Relaxed structures: Ia-3 Lu2O3(110) on Fd-3m C(110)

1 cell of Lu2O3(110) on 8 of C(110), with [1-11] along [1-1-2]; the film is strained by −1.7% and −1.7% in the plane and +1.6% along its normal. The learned potential PET-MAD placed the film on the substrate, for up to three pairs of terminations. DFT then relaxed up to 6 Å on each side of the interface, with the rest of the substrate held and the rest of the film rigid, and the same atoms of each slab alone.

The strained slab of Ia-3 Lu2O3(110) alone (40 Lu and 60 O atoms), relaxed in r2SCAN+rVV10:
100
Lattice="5.0329 7.1176 0 -5.0329 7.1176 0 0 0 30.24" pbc="T T F"
O -1.617 6.743 6.653
O -1.434 10.095 6.726
O -2.163 3.23 6.867
Lu 2.195 4.55 6.852
O 1.344 6.49 6.903
Lu -2.845 8.398 7.041
Lu 2.206 8.418 7.087
Lu -2.865 5.163 7.243
O -4.307 6.829 7.234
O 0.887 3.07 7.287
Lu -0.313 6.829 8.34
O 3.56 8.197 8.607
O 0.87 8.696 8.629
Lu -0.699 3.104 8.681
O 3.104 4.933 8.655
Lu -0.682 10.193 8.745
O -1.474 5.105 8.887
O -1.888 8.323 8.917
O 0.845 11.673 8.904
Lu -0.326 13.527 9.014
O 0.83 3.144 10.258
O 0.688 6.478 10.336
Lu 2.131 8.18 10.367
O -3.864 6.803 10.531
Lu -2.869 4.868 10.605
Lu 2.144 4.854 10.615
O -1.896 2.931 10.654
Lu -2.856 8.651 10.845
O -1.413 10.35 10.833
O 3.452 6.584 10.925
Lu -0.37 3.303 12.169
O -1.568 5.172 12.331
O 1.216 8.511 12.279
O 0.741 11.759 12.268
Lu -0.008 6.641 12.428
Lu -0.048 13.762 12.429
O -1.575 8.097 12.525
O 0.748 1.534 12.589
O 1.204 4.761 12.576
Lu -0.357 9.974 12.68
O 3.449 6.688 13.945
O -1.407 2.915 14.033
Lu -2.852 4.642 14.015
O -1.877 10.351 14.19
O -3.883 6.481 14.344
Lu -2.879 8.416 14.266
Lu 2.154 8.417 14.267
Lu 2.127 5.073 14.519
O 0.682 6.801 14.503
O 0.857 10.14 14.589
Lu 4.665 6.859 15.853
O -1.475 8.184 15.946
O 0.849 1.616 16.008
O -1.934 4.957 15.958
Lu -0.715 3.073 16.107
Lu -0.678 10.19 16.104
O 0.841 4.542 16.205
O 3.566 5.075 16.266
O 3.092 8.32 16.257
Lu -0.356 6.414 16.363
O 0.846 10.257 17.624
O -4.351 6.488 17.712
Lu -2.9 8.196 17.69
Lu -2.879 4.859 17.946
Lu 2.153 4.86 17.946
O 1.164 6.793 17.873
O -1.895 10.043 18.021
O -1.409 3.23 18.179
Lu 2.173 8.64 18.201
O -1.573 6.576 18.269
O 0.719 4.636 19.621
O -3.835 8.533 19.634
Lu -0.346 10.423 19.551
O 3.461 5.184 19.693
Lu -0.055 6.658 19.809
Lu -0.004 13.756 19.785
O 3.458 8.098 19.9
Lu -0.386 2.85 20.033
O 0.763 8.648 19.972
O 1.245 11.879 19.99
O -1.608 6.722 21.348
Lu 2.155 4.668 21.382
O -1.442 10.044 21.374
O -1.884 3.221 21.627
O 1.115 6.476 21.713
Lu -2.916 8.428 21.686
Lu 2.145 8.37 21.785
O -4.417 6.794 21.877
O 0.835 3.046 21.986
Lu -2.923 5.064 22.055
Lu -0.48 6.944 23.189
O 3.056 4.972 23.303
O 0.711 8.733 23.256
Lu -0.693 3.103 23.363
Lu -0.767 10.196 23.396
O 3.638 8.26 23.508
O -2.024 8.401 23.628
O 0.744 11.741 23.61
Lu -0.493 13.462 23.598
O -1.278 5.054 23.671

The strained slab of Ia-3 Lu2O3(110) alone (40 Lu and 60 O atoms), relaxed in r2SCAN+rVV10:
100
Lattice="5.0329 7.1176 0 -5.0329 7.1176 0 0 0 30.24" pbc="T T F"
O 2.583 4.772 6.682
Lu -0.926 6.851 6.717
O 3.308 8.122 6.666
O 0.3 8.569 6.727
O -1.834 4.948 6.858
Lu -1.209 10.118 6.926
Lu -1.173 2.968 6.951
O -2.39 8.219 7.014
Lu 4.111 6.235 7.132
O 0.261 11.563 7.065
O 0.369 3.035 8.294
Lu 1.669 8.112 8.266
O 0.191 6.398 8.411
Lu -3.348 4.815 8.529
Lu 1.659 4.758 8.607
O -4.365 6.708 8.574
O 2.689 9.969 8.669
O 2.974 6.449 8.933
Lu -3.346 8.531 8.903
O -1.919 10.262 8.917
Lu -0.841 3.228 10.237
O 0.775 8.42 10.283
O 0.306 11.656 10.294
O -2.026 5.084 10.367
Lu 4.527 6.529 10.468
Lu -0.471 6.556 10.479
O 0.265 1.437 10.637
O 0.726 4.664 10.62
O -2.03 8.01 10.568
Lu -0.799 9.881 10.717
O 2.987 6.601 11.973
Lu 1.719 11.672 12.043
O -1.869 2.827 12.061
O -2.339 10.263 12.218
Lu -3.341 8.329 12.294
Lu 1.692 8.329 12.296
O -4.346 6.394 12.372
Lu 1.665 4.985 12.547
O 0.22 6.713 12.531
O 0.395 10.052 12.617
Lu 4.203 6.771 13.881
O 0.387 1.528 14.037
O -2.396 4.869 13.986
O -1.937 8.096 13.974
Lu -1.177 2.986 14.135
Lu -1.14 10.102 14.133
O 0.379 4.454 14.233
O 3.104 4.987 14.294
O 2.63 8.232 14.285
Lu -0.819 6.326 14.391
Lu -3.362 8.108 15.718
O 0.384 10.169 15.653
O 0.219 13.518 15.741
O 0.702 6.705 15.901
Lu -3.341 4.771 15.974
Lu 1.691 4.772 15.974
O -2.357 9.955 16.05
O -1.871 3.142 16.207
Lu 1.711 8.553 16.23
O -2.035 6.488 16.297
Lu -0.832 10.332 17.556
O 0.754 1.305 17.666
O 0.279 4.553 17.655
O 3.003 5.085 17.717
Lu -0.51 6.557 17.816
Lu 4.562 6.553 17.814
O 2.996 8.009 17.911
O 0.286 8.563 17.976
O 0.741 11.791 17.963
Lu -0.819 2.769 18.067
O -2.049 6.594 19.323
Lu 1.727 4.551 19.429
O -1.856 9.96 19.437
O 2.686 10.264 19.594
O 0.703 6.392 19.734
Lu -3.35 8.334 19.658
Lu 1.71 8.327 19.668
Lu -3.374 4.998 19.896
O 0.197 13.83 19.936
O 0.372 2.94 20.014
Lu -0.779 6.775 21.275
O 2.668 4.884 21.375
O 3.096 8.089 21.405
O 0.39 8.648 21.377
Lu -1.145 2.967 21.629
O -2.4 8.239 21.632
Lu -1.145 10.121 21.554
O -1.93 4.992 21.667
O 0.412 11.617 21.671
Lu 4.265 6.379 21.986
O 0.427 2.997 23.042
O 0.24 6.372 23.082
Lu 1.696 8.044 23.08
Lu -3.273 4.78 23.223
Lu 1.724 4.795 23.278
O -4.149 6.691 23.467
Lu -3.283 8.631 23.467
O 2.429 9.967 23.472
O -1.859 10.21 23.591
O 2.949 6.471 23.671
